Relaxed structures: P42/n Hf3Ge(100) on Fm-3m Cu(100)

1 cell of Hf3Ge(100) on 10 of Cu(100), with [001] along [01-3]; the film is strained by +4.6% and +3.7% in the plane and −2.9% along its normal. The learned potential PET-MAD placed the film on the substrate, for up to three pairs of terminations. DFT then relaxed up to 6 Å on each side of the interface, with the rest of the substrate held and the rest of the film rigid, and the same atoms of each slab alone.

The strained slab of P42/n Hf3Ge(100) alone (12 Ge and 36 Hf atoms), relaxed in r2SCAN+rVV10:
48
Lattice="2.5239 5.0479 0 -10.0957 5.0479 0 0 0 28" pbc="T T F"
Hf -8.24 6.039 6.575
Hf -5.596 7.455 6.771
Hf -1.765 3.823 7.443
Hf 1.472 3.897 7.489
Ge -0.345 6.178 7.541
Hf -5.76 4.433 7.648
Hf -3.241 6.209 8.33
Hf -0.304 1.618 8.723
Ge -8.556 4.39 8.657
Hf -7.181 6.829 9.259
Hf -3.704 2.966 9.702
Hf -0.108 4.618 9.963
Ge -5.054 5.315 10.306
Hf -4.328 8.122 10.432
Hf -7.241 9.625 11.092
Ge 0.975 2.296 11.203
Hf -2.47 5.633 11.59
Hf -1.734 2.165 11.89
Hf -6.634 6.535 12.271
Hf -4.756 3.798 12.714
Ge -7.747 3.974 12.92
Hf 0.507 4.314 13.013
Hf -9.392 6.219 13.787
Ge -1.145 6.556 13.877
Hf -4.129 6.739 14.081
Hf -2.253 3.991 14.521
Hf -7.158 8.361 14.898
Hf -6.418 4.868 15.184
Ge 0.228 3.19 15.624
Hf -1.652 0.944 15.741
Hf -4.534 2.375 16.348
Ge -3.865 5.23 16.459
Hf -8.627 5.987 16.893
Hf -5.431 7.4 17.169
Hf -1.772 3.719 17.592
Hf 1.47 3.808 18.156
Ge -0.398 6.164 18.176
Hf -5.78 4.359 18.282
Ge -8.58 4.289 19.09
Hf -3.168 6.128 19.114
Hf -0.458 1.58 19.356
Hf -7.147 6.665 19.922
Hf -3.561 3.125 20.044
Hf -0.553 4.575 20.34
Ge -5.022 5.289 20.95
Hf -4.377 8.257 20.935
Ge 0.949 2.604 21.444
Hf -7.308 9.669 21.387

The interface (70 Cu, 12 Ge and 36 Hf atoms), relaxed in r2SCAN+rVV10:
118
Lattice="2.5239 5.0479 0 -10.0957 5.0479 0 0 0 40.32" pbc="T T F"
Cu -2.524 2.523 6.644
Cu 0 2.523 6.644
Cu -7.572 5.047 6.644
Cu -5.048 5.047 6.644
Cu -2.524 5.047 6.644
Cu 0 5.047 6.644
Cu 2.524 5.047 6.644
Cu -7.572 7.571 6.644
Cu -5.048 7.571 6.644
Cu -2.524 7.571 6.644
Cu -1.263 1.261 8.363
Cu -6.311 3.784 8.363
Cu -3.787 3.784 8.363
Cu -1.263 3.784 8.363
Cu 1.261 3.785 8.363
Cu -8.834 6.308 8.363
Cu -6.31 6.308 8.363
Cu -3.787 6.308 8.363
Cu -1.263 6.308 8.363
Cu -6.31 8.832 8.363
Cu 0.001 0.001 10.14
Cu -5.047 2.525 10.14
Cu -2.523 2.525 10.14
Cu 0.001 2.525 10.14
Cu -7.571 5.049 10.14
Cu -5.047 5.049 10.14
Cu -2.523 5.049 10.14
Cu 0.001 5.049 10.14
Cu -7.571 7.573 10.14
Cu -5.047 7.573 10.14
Cu -1.262 1.262 11.894
Cu -6.31 3.786 11.894
Cu -3.786 3.786 11.894
Cu -1.262 3.786 11.894
Cu 1.262 3.786 11.894
Cu -8.834 6.31 11.894
Cu -6.31 6.31 11.894
Cu -3.786 6.31 11.894
Cu -1.262 6.31 11.894
Cu -6.31 8.834 11.894
Cu -5.056 2.549 13.657
Cu -2.529 2.539 13.691
Cu 0.02 2.53 13.673
Cu -7.572 5.034 13.657
Cu -2.522 5.049 13.651
Cu -5.051 5.057 13.662
Cu -0.01 5.057 13.709
Cu -7.57 7.557 13.687
Cu -5.063 7.577 13.676
Cu -7.565 10.07 13.675
Cu -1.205 1.278 15.38
Cu -6.32 3.81 15.425
Cu -6.327 6.272 15.444
Cu -3.771 6.307 15.403
Cu -1.345 6.392 15.438
Cu 1.292 3.747 15.467
Cu -3.812 3.849 15.471
Cu -1.299 3.805 15.479
Cu -8.787 6.212 15.471
Cu -6.314 8.826 15.507
Cu -0.012 5.168 16.981
Cu 0.084 2.396 17.13
Cu -5.007 7.481 17.06
Cu -2.637 2.628 17.195
Cu -5.168 2.688 17.333
Cu -5.047 5.088 17.29
Cu -7.546 7.459 17.313
Cu -7.472 4.976 17.442
Cu -2.604 5.241 17.375
Cu -7.539 9.899 17.439
Ge -1.465 1.206 18.859
Hf -0.927 3.906 18.961
Hf -5.835 8.263 19.305
Hf -8.831 6.311 19.494
Hf -4.009 2.054 19.633
Hf -5.827 4.724 19.972
Ge -2.977 4.685 20.433
Hf 1.584 4.205 20.525
Hf -1.305 2.319 21.418
Ge -6.889 6.975 21.408
Hf -3.979 6.947 21.553
Hf -8.303 4.539 22.016
Hf -0.941 5.266 22.386
Hf -4.236 3.643 22.665
Ge 1.778 5.283 23.146
Hf 1.126 2.495 23.252
Hf -6.091 6.107 23.868
Ge -4.239 8.305 23.99
Hf -2.001 2.515 24.427
Hf -2.716 6.053 24.703
Hf -8.9 4.755 25.083
Hf 0.404 4.615 25.526
Ge -7.757 7.376 25.733
Hf -4.866 4.088 25.826
Hf -4.973 7.407 26.599
Ge -2.081 4.111 26.69
Hf -0.144 1.833 26.894
Hf -0.944 6.733 27.334
Hf -7.124 5.431 27.711
Hf -7.839 8.976 27.997
Ge -5.597 3.189 28.436
Hf -3.742 5.386 28.553
Hf -0.836 3.965 29.131
Ge -1.466 1.158 29.254
Hf -5.641 7.85 29.788
Hf -8.866 6.273 30.037
Hf -1.437 6.955 30.377
Hf -5.817 4.546 30.933
Ge -2.854 4.506 31.003
Hf 1.514 4.161 31.086
Hf -1.223 2.288 31.903
Hf -3.983 6.825 32.126
Ge -6.884 6.847 32.194
Hf -8.41 4.398 32.575
Hf -0.811 5.214 32.849
Hf -4.015 3.237 33.062
Hf 1.143 2.724 33.688
Ge -0.63 0.323 33.752

The strained slab of P42/n Hf3Ge(100) alone (12 Ge and 36 Hf atoms), relaxed in r2SCAN+rVV10:
48
Lattice="2.5239 5.0479 0 -10.0957 5.0479 0 0 0 28.8" pbc="T T F"
Ge -1.576 1.04 6.821
Hf -0.865 3.743 6.907
Hf -5.819 8.211 7.548
Hf -8.906 6.214 7.691
Hf -3.816 1.975 8.247
Hf -5.82 4.668 8.441
Ge -2.899 4.654 8.426
Hf 1.475 4.121 8.726
Hf -1.079 2.242 9.442
Ge -6.956 6.981 9.624
Hf -4.002 6.926 9.712
Hf -8.368 4.518 10.223
Hf -0.946 5.018 10.671
Hf -4.211 3.802 10.878
Ge 1.762 5.285 11.335
Hf 1.092 2.496 11.483
Hf -6.087 6.128 12.056
Ge -4.235 8.326 12.179
Hf -1.996 2.536 12.616
Hf -2.712 6.074 12.891
Hf -8.895 4.776 13.272
Hf 0.408 4.636 13.715
Ge -7.752 7.397 13.921
Hf -4.861 4.109 14.014
Hf -4.969 7.428 14.788
Ge -2.077 4.132 14.878
Hf -0.14 1.854 15.082
Hf -0.94 6.754 15.522
Hf -7.12 5.452 15.899
Hf -7.835 8.997 16.185
Ge -5.593 3.21 16.625
Hf -3.738 5.407 16.742
Hf -0.832 3.986 17.319
Ge -1.462 1.179 17.443
Hf -5.637 7.871 17.976
Hf -8.861 6.294 18.225
Hf -1.432 6.976 18.565
Hf -5.812 4.567 19.122
Ge -2.849 4.527 19.192
Hf 1.518 4.181 19.274
Hf -1.219 2.309 20.092
Hf -3.979 6.845 20.314
Ge -6.88 6.867 20.383
Hf -8.406 4.419 20.763
Hf -0.807 5.234 21.038
Hf -4.011 3.258 21.251
Ge -0.625 0.344 21.94
Hf 1.147 2.745 21.877

The interface (70 Cu, 12 Ge and 36 Hf atoms), relaxed in r2SCAN+rVV10:
118
Lattice="2.5239 5.0479 0 -10.0957 5.0479 0 0 0 40.32" pbc="T T F"
Cu -2.524 2.523 6.733
Cu 0 2.523 6.733
Cu -7.572 5.047 6.733
Cu -5.048 5.047 6.733
Cu -2.524 5.047 6.733
Cu 0 5.047 6.733
Cu 2.524 5.047 6.733
Cu -7.572 7.571 6.733
Cu -5.048 7.571 6.733
Cu -2.524 7.571 6.733
Cu -1.263 1.261 8.451
Cu -6.311 3.784 8.451
Cu -3.787 3.784 8.451
Cu -1.263 3.784 8.451
Cu 1.261 3.785 8.451
Cu -8.834 6.308 8.451
Cu -6.31 6.308 8.451
Cu -3.787 6.308 8.451
Cu -1.263 6.308 8.451
Cu -6.31 8.832 8.451
Cu 0.001 0.001 10.228
Cu -5.047 2.525 10.228
Cu -2.523 2.525 10.228
Cu 0.001 2.525 10.228
Cu -7.571 5.049 10.228
Cu -5.047 5.049 10.228
Cu -2.523 5.049 10.228
Cu 0.001 5.049 10.228
Cu -7.571 7.573 10.228
Cu -5.047 7.573 10.228
Cu -1.262 1.262 11.982
Cu -6.31 3.786 11.982
Cu -3.786 3.786 11.982
Cu -1.262 3.786 11.982
Cu 1.262 3.786 11.982
Cu -8.834 6.31 11.982
Cu -6.31 6.31 11.982
Cu -3.786 6.31 11.982
Cu -1.262 6.31 11.982
Cu -6.31 8.834 11.982
Cu -7.524 5.022 13.731
Cu 2.509 5.052 13.733
Cu -7.559 7.562 13.742
Cu -5.039 2.525 13.783
Cu -0.026 2.54 13.779
Cu -2.553 2.566 13.787
Cu -4.998 5.024 13.772
Cu -2.54 5.072 13.796
Cu -0.063 5.071 13.758
Cu -5.012 7.543 13.76
Cu -8.796 6.241 15.431
Cu -1.366 1.253 15.467
Cu -6.235 3.78 15.549
Cu 1.25 3.826 15.469
Cu -6.245 6.257 15.511
Cu -6.258 8.82 15.452
Cu -1.349 3.876 15.592
Cu -3.748 6.297 15.62
Cu -3.78 3.79 15.708
Cu -1.325 6.421 15.665
Cu -0.025 2.446 16.968
Cu -7.548 7.535 17.109
Cu -4.992 7.632 17.217
Cu -7.476 9.962 17.238
Cu -7.583 5.105 17.333
Cu -0.086 5.134 17.286
Cu -5.041 5.077 17.44
Cu -2.58 5.148 17.588
Cu -5.023 2.542 17.746
Cu -2.507 2.723 17.72
Ge -0.946 1.172 18.863
Hf 1 3.481 19.04
Ge -6.688 3.918 19.238
Hf -6.272 6.726 19.285
Hf -1.038 6.001 19.787
Hf -3.96 4.081 19.937
Hf -9.066 4.901 20.325
Hf -1.011 2.545 21.091
Hf -3.777 7.039 21.085
Ge -8.05 7.424 21.207
Hf -6.363 5.121 21.85
Ge -2.137 4.868 22.016
Hf 0.884 4.743 22.124
Hf -3.572 2.383 22.615
Hf -6.125 7.929 23.108
Hf 0.64 1.51 23.401
Ge -5.986 3.155 23.745
Hf -4.123 5.407 23.867
Hf -1.247 3.962 24.471
Ge -1.918 1.112 24.594
Hf -7.252 5.418 25.031
Hf -7.967 8.956 25.306
Hf -4.055 2.61 25.687
Hf -4.848 7.518 26.13
Ge -2.912 5.231 26.336
Hf -0.021 1.943 26.429
Hf -0.129 5.262 27.203
Ge -7.332 7.014 27.293
Hf -5.395 4.736 27.497
Hf -8.719 4.588 27.937
Hf -2.28 3.286 28.314
Hf -2.995 6.831 28.6
Ge -0.754 1.056 29.027
Hf 1.084 3.239 29.134
Hf -6.09 6.816 29.79
Ge -6.751 4.012 29.883
Hf -0.743 5.788 30.334
Hf -4.06 4.122 30.6
Hf -9.237 4.837 30.955
Hf -0.983 2.456 31.534
Ge -8.134 7.418 31.583
Hf -3.752 7.037 31.808
Hf -6.501 5.127 32.52
Hf 0.834 4.727 32.719
Ge -2.074 4.834 32.664
Hf -3.545 2.339 33.068
Hf -6.234 8.223 33.407
Hf -9.24 6.119 33.657

The strained slab of P42/n Hf3Ge(100) alone (12 Ge and 36 Hf atoms), relaxed in r2SCAN+rVV10:
48
Lattice="2.5239 5.0479 0 -10.0957 5.0479 0 0 0 28" pbc="T T F"
Ge -0.972 0.8 6.689
Hf 1.055 3.226 6.696
Ge -6.654 4.071 6.997
Hf -6.158 6.797 7.055
Hf -0.996 6.011 7.664
Hf -4.044 4.184 7.932
Hf -9.004 4.877 8.112
Hf -1.004 2.617 8.702
Hf -3.774 7.135 8.907
Ge -8.015 7.457 8.949
Hf -6.384 5.21 9.719
Hf 0.924 4.792 9.815
Ge -2.087 4.899 9.837
Hf -3.491 2.409 10.408
Hf -6.11 8.117 10.861
Hf 0.65 1.465 11.123
Ge -5.952 3.174 11.551
Hf -4.085 5.412 11.658
Hf -1.208 3.967 12.263
Ge -1.88 1.117 12.385
Hf -7.213 5.423 12.822
Hf -7.929 8.961 13.098
Hf -4.017 2.615 13.478
Hf -4.809 7.523 13.921
Ge -2.874 5.236 14.127
Hf 0.017 1.948 14.221
Hf -0.09 5.267 14.994
Ge -7.294 7.019 15.085
Hf -5.357 4.741 15.289
Hf -8.681 4.593 15.729
Hf -2.241 3.291 16.106
Hf -2.956 6.836 16.392
Ge -0.716 1.061 16.819
Hf 1.122 3.244 16.926
Hf -6.052 6.821 17.582
Ge -6.713 4.018 17.674
Hf -0.705 5.793 18.125
Hf -4.021 4.127 18.392
Hf -9.199 4.842 18.746
Hf -0.944 2.462 19.325
Ge -8.096 7.423 19.374
Hf -3.713 7.043 19.599
Hf -6.462 5.132 20.312
Hf 0.873 4.732 20.51
Ge -2.035 4.839 20.456
Hf -3.506 2.344 20.859
Hf -6.196 8.228 21.198
Hf -9.201 6.124 21.448
